Relaxed crystal structures

BaLuGaSe4 (Pnma), relaxed in r2SCAN+rVV10:
{"group": "Pbnm", "cell": {"a": 6.565, "b": 15.803, "c": 8.465}, "sites": [["Lu", "4a", 0, 0, 0], ["Ba", "4c", 0.995, 0.2598, 0.25], ["Ga", "4c", 0.4017, 0.0693, 0.25], ["Se", "4c", 0.7652, 0.0748, 0.25], ["Se", "4c", 0.2691, 0.4319, 0.25], ["Se", "8d", 0.2602, 0.1381, 0.0204]]}

Ba2LuGa3O8 (P4/mmm), relaxed in r2SCAN+rVV10:
{"group": "P4/mmm", "cell": {"a": 3.848, "c": 11.927}, "sites": [["Lu", "1d", 0.5, 0.5, 0.5], ["Ba", "2h", 0.5, 0.5, 0.163], ["Ga", "1a", 0, 0, 0], ["Ga", "2g", 0, 0, 0.3385], ["O", "2g", 0, 0, 0.1856], ["O", "4i", 0, 0.5, 0.3855], ["O", "2f", 0, 0.5, 0]]}

BaLuGaO4 (Pnma), relaxed in r2SCAN+rVV10:
{"group": "Pbnm", "cell": {"a": 5.253, "b": 12.612, "c": 7.014}, "sites": [["Lu", "4a", 0, 0, 0], ["Ba", "4c", 0.9743, 0.2763, 0.25], ["Ga", "4c", 0.4218, 0.0737, 0.25], ["O", "4c", 0.7684, 0.0657, 0.25], ["O", "4c", 0.2702, 0.4433, 0.25], ["O", "8d", 0.2642, 0.1354, 0.0407]]}

BaLuGaO2S2 (Pnma), relaxed in r2SCAN+rVV10:
{"group": "Pnma", "cell": {"a": 11.766, "b": 7.714, "c": 6.322}, "sites": [["Lu", "4a", 0, 0, 0], ["Ba", "4c", 0.3682, 0.25, 0.9506], ["Ga", "4c", 0.1473, 0.25, 0.4189], ["S", "4c", 0.1123, 0.25, 0.7858], ["S", "4c", 0.3419, 0.25, 0.4315], ["O", "8d", 0.084, 0.0604, 0.2947]]}

BaLuGaO2S2 (Pnma), relaxed in r2SCAN+rVV10:
{"group": "Pbnm", "cell": {"a": 5.232, "b": 15.993, "c": 7.081}, "sites": [["Lu", "4a", 0, 0, 0], ["Ba", "4c", 0.2396, 0.3064, 0.25], ["Ga", "4c", 0.436, 0.0732, 0.25], ["O", "4c", 0.773, 0.0479, 0.25], ["O", "4c", 0.2584, 0.4719, 0.25], ["S", "8d", 0.27, 0.1444, -0.0033]]}

BaLuGaO2Se2 (Pnma), relaxed in r2SCAN+rVV10:
{"group": "Pnma", "cell": {"a": 12.286, "b": 7.817, "c": 6.473}, "sites": [["Lu", "4a", 0, 0, 0], ["Ba", "4c", 0.3758, 0.25, 0.9435], ["Ga", "4c", 0.1412, 0.25, 0.4027], ["Se", "4c", 0.1179, 0.25, 0.7864], ["Se", "4c", 0.3379, 0.25, 0.4242], ["O", "8d", 0.0786, 0.0607, 0.2904]]}

BaLuGaO2Se2 (P21/c), relaxed in r2SCAN+rVV10:
{"group": "P2_1/n", "cell": {"a": 6.477, "b": 12.278, "c": 7.813, "beta": 92.72}, "sites": [["Lu", "2a", 0, 0, 0], ["Lu", "2d", 0, 0, 0.5], ["Ba", "4e", 0.944, 0.3741, 0.2778], ["Ga", "4e", 0.4038, 0.1404, 0.2679], ["Se", "4e", 0.7851, 0.1173, 0.2442], ["Se", "4e", 0.4229, 0.3374, 0.2483], ["O", "4e", 0.2922, 0.0727, 0.077], ["O", "4e", 0.2885, 0.0847, 0.4559]]}
